Relaxed surfaces of Na6GaNb3Si6O24 (P1)

Miller indices refer to the conventional cell with roughly a = 9.0 Å, b = 9.0 Å, c = 9.0 Å, alpha = 90.8°, beta = 119.4°, gamma = 119.6°. A slab's termination, or an adsorbate's site, needn't be the most stable one. Unless it was free, the lattice is the bulk crystal's, which may come from another functional.

A (-111) slab (2 Ga, 12 Na, 6 Nb, 48 O and 12 Si atoms), relaxed in r2SCAN with the first 33 atoms held:
80
Lattice="8.926 0 0 0.0057 8.9829 0 0 0 27.2752" pbc="T T F"
O 6.026 0.996 11.394
O 5.379 3.674 11.491
O 7.886 8.172 11.609
O 7.209 5.461 11.703
Nb 4.419 1.972 11.888
Ga 8.927 6.477 11.875
Si 1.328 3.405 12.423
O 1.519 7.639 12.424
Si 3.09 7.848 12.411
O 3.467 0.438 12.647
O 2.924 3.125 12.605
O 1.005 4.951 12.555
Na 6.146 7.331 12.818
Na 7.275 3.171 12.908
O 0.56 2.478 13.548
Na 0.011 0.048 13.551
O 3.803 6.96 13.589
Na 4.437 4.608 13.686
O 5.214 2.223 13.765
O 8.34 6.768 13.881
Na 1.62 6.184 14.392
Na 2.936 1.834 14.67
O 5.979 6.017 14.84
O 5.492 8.743 14.811
O 7.946 4.275 14.873
Si 7.593 5.866 14.968
Si 5.748 1.363 15.065
O 7.371 1.57 15.054
Nb 8.909 2.696 15.516
Nb 4.514 7.208 15.519
O 1.047 1.038 15.835
O 1.693 3.681 15.782
O 3.495 5.511 15.841
Na 1.44 8.466 7.207
O 3.896 2.037 7.475
O 0.684 6.481 7.466
Na 4.132 3.987 8.307
O 3.5 8.582 8.534
Si 3.199 1.264 8.627
O 1.531 1.355 8.58
O 1.064 4.067 8.587
Na 7.665 6.644 8.615
Si 1.284 5.724 8.723
O 2.974 5.915 8.796
Nb 0.164 2.562 9.365
Nb 4.392 7.117 9.37
O 7.957 0.963 9.52
O 5.589 5.463 9.451
O 6.11 8.081 9.535
O 7.467 3.645 9.728
O 3.645 1.742 10.143
O 0.547 6.233 10.057
Si 7.054 0.055 10.53
Si 6.434 4.586 10.598
O 0.851 2.673 11.027
O 3.915 7.322 11.086
O 2.91 8.264 15.944
O 4.819 1.968 16.181
O 8.091 6.5 16.371
Si 1.931 0.172 16.949
Si 2.558 4.595 16.868
O 5.275 7.42 17.194
O 8.327 2.987 17.251
O 1.469 5.498 17.686
O 3.409 3.739 17.949
O 1.054 8.146 17.884
O 2.757 1.116 17.966
Ga 4.595 2.121 17.976
Nb 8.729 6.596 18.075
O 6.008 3.239 18.591
O 7.356 7.744 18.743
Si 5.718 8.032 18.732
O 5.294 0.597 18.784
Si 7.611 3.378 18.758
O 7.889 5.061 18.786
Na 1.517 2.738 19.036
Na 4.967 5.104 19.131
Na 3.133 8.533 19.662
O 4.88 7.171 19.758
O 8.453 2.683 19.862

A (01-1) slab (2 Ga, 12 Na, 6 Nb, 48 O and 12 Si atoms), relaxed in r2SCAN with the first 31 atoms held:
80
Lattice="8.9108 0 0 0.0819 8.9219 0 0 0 27.4036" pbc="T T F"
O 1.785 3.451 11.497
O 0.902 0.855 11.556
O 3.468 5.464 11.558
Nb 0.024 2.701 11.887
Nb 4.48 7.118 11.855
O 8.131 4.356 12.308
Si 7.689 5.944 12.305
Si 5.733 1.359 12.412
O 7.344 1.576 12.361
O 6.045 5.898 12.416
O 5.645 8.647 12.374
Na 2.807 1.655 12.954
O 4.953 2.08 13.593
O 8.22 6.724 13.635
Na 8.88 0.062 13.664
Na 4.546 4.413 13.74
O 0.638 2.351 13.764
O 3.955 7.042 13.779
Na 6.122 7.551 14.556
O 2.874 3.216 14.908
O 3.185 0.456 15.025
Si 1.281 3.167 15.016
O 1.6 7.425 14.987
Si 3.19 7.777 15.015
O 0.716 4.704 15.053
Ga 4.436 1.938 15.527
Nb 8.894 6.38 15.506
O 5.394 3.661 15.786
O 5.886 0.77 15.92
O 7.112 5.68 15.914
O 8.097 8.232 15.896
O 5.099 7.015 7.448
O 8.538 2.707 7.554
Na 8.71 0.484 7.683
Na 1.426 4.021 7.8
Na 5.207 5.161 8.551
Si 5.806 7.786 8.593
O 5.304 0.496 8.698
O 6.028 3.08 8.652
Si 7.681 3.408 8.685
O 7.446 7.803 8.664
O 7.803 5.027 8.754
Nb 4.505 2.054 9.342
O 3.466 3.805 9.415
Ga 8.784 6.524 9.41
O 1.017 8.179 9.389
O 2.759 1.194 9.57
O 1.457 5.415 9.641
O 8.215 2.731 10.124
O 5.247 7.218 10.099
Si 1.84 0.103 10.407
Si 2.507 4.596 10.536
Na 7.706 0.048 10.601
O 5.036 2.01 11.085
O 8.268 6.825 11.136
O 2.993 8.24 11.381
O 0.725 2.327 16.306
O 3.884 6.992 16.297
Si 6.34 4.499 16.78
Si 6.938 0.095 16.893
Na 3.333 4.281 16.896
Na 1.28 8.816 16.988
O 3.671 2.084 17.316
O 0.751 6.383 17.354
O 7.501 3.727 17.654
O 7.843 1.002 17.909
O 6.217 7.906 17.871
Nb 0.132 2.555 18.026
O 5.448 5.305 17.967
Nb 4.432 7.104 18.032
O 1.229 4.085 18.481
O 3.603 8.677 18.538
O 1.522 1.425 18.724
Si 3.222 1.44 18.721
Si 1.34 5.722 18.771
O 3.013 5.952 18.789
Na 7.557 6.448 19.009
Na 4.184 4.119 19.899
O 3.83 2.041 20.018
O 0.539 6.198 20.008

A (1-20) slab (3 Ga, 18 Na, 9 Nb, 72 O and 18 Si atoms), relaxed in r2SCAN with the first 47 atoms held:
120
Lattice="8.9077 0 0 -0.0458 12.6675 0 0 0 28.5648" pbc="T T F"
O 0.758 2.598 11.87
O 8.337 8.862 11.942
O 8.314 6.293 11.993
O 0.507 12.653 12
Nb 8.884 4.374 12.098
Nb -0.022 10.768 12.118
Na 1.704 7.146 12.236
O 2.869 1.051 12.487
O 5.997 7.628 12.577
Si 1.253 1.278 12.715
Si 7.583 7.588 12.654
O 1.707 10.334 12.927
O 7.362 3.774 13.039
O 5.286 2.035 13.255
O 3.462 8.294 13.265
O 0.99 4.814 13.714
O 8.003 10.985 13.786
Na 4.531 6.268 13.854
Na 5.593 9.449 13.887
Si 2.616 9.457 13.962
Na 4.467 12.581 14.003
Na 3.176 2.934 14.074
Si 6.355 2.965 14.063
O 7.985 7.661 14.249
O 1.067 1.529 14.272
O 5.48 4.162 14.784
O 3.591 10.492 14.753
O 1.545 8.772 14.994
O 7.201 2.099 15.086
Si 1.277 4.849 15.333
O 2.901 4.83 15.449
Si 7.67 11.245 15.381
O 6.036 11.366 15.42
Na 7.387 5.235 15.779
Ga 0.043 1.732 15.863
Nb 0.025 8.105 15.887
O 0.68 6.224 15.97
O 0.513 3.665 16.095
O 8.103 9.861 16.139
O 8.342 12.503 16.071
O 5.227 8.908 16.329
O 3.944 2.504 16.401
O 5.022 6.295 16.459
O 3.875 12.603 16.452
Nb 4.493 4.41 16.578
Nb 4.445 10.684 16.558
Na 6.219 0.788 16.695
O 4.912 9.082 7.238
O 3.939 2.715 7.331
O 4.661 6.234 7.435
O 4.057 12.548 7.371
O 6.997 7.459 7.876
Nb 4.266 10.707 7.946
Si 3.375 1.258 8.037
Nb 4.601 4.415 7.961
O 1.82 1.149 8.054
Si 5.462 7.64 8.079
O 6.28 3.988 8.495
O 2.678 10.22 8.628
O 0.756 8.269 8.932
O 7.941 1.869 8.963
Na 8.584 6.327 8.996
Na 0.106 12.64 9.105
O 5.35 11.065 9.372
Na 1.103 2.767 9.454
O 3.598 4.608 9.455
Na 7.624 9.032 9.466
O 3.862 1.408 9.631
Si 7.155 3.038 9.609
O 5.079 7.934 9.614
Si 1.699 9.246 9.69
O 8.102 4.185 10.272
O 0.9 10.549 10.342
O 6.015 2.612 10.692
O 2.697 8.657 10.772
O 1.579 5.045 11.002
Si 5.71 11.194 11.002
O 7.305 11.194 10.985
Si 3.179 4.912 11.051
Nb 4.492 1.794 11.417
Ga 4.41 8.103 11.396
Na 2.862 11.505 11.352
O 5.07 12.571 11.563
O 3.876 6.194 11.651
O 4.958 10.007 11.739
O 3.602 3.521 11.769
O 7.355 7.317 16.9
Si 3.143 1.235 17.008
O 1.577 1.273 17.044
Si 5.778 7.589 17.106
O 6.187 3.841 17.314
O 2.963 9.894 17.443
O 8.028 1.902 17.689
O 0.788 8.324 17.753
Si 7.264 3.151 18.333
O 5.207 11.181 18.286
Na 0.002 12.477 18.341
O 3.815 4.612 18.355
Na 0.242 6.03 18.416
Na 1.169 3.243 18.466
Si 1.806 9.366 18.485
O 3.516 1.405 18.657
O 5.62 7.848 18.686
Na 7.8 9.656 18.656
O 8.098 4.211 19.108
O 1.063 10.605 19.142
O 6.197 2.235 19.372
O 2.522 8.47 19.684
Si 3.432 4.917 19.941
Ga 4.315 8.1 19.879
Si 5.537 11.155 19.928
O 1.852 4.984 20.009
Nb 4.617 1.76 20.054
O 7.085 11.25 20.097
O 4.088 6.303 20.552
O 4.71 9.86 20.555
O 4.712 12.567 20.609
O 3.969 3.443 20.703
Na 2.663 10.958 20.672
Na 1.77 6.865 21.1
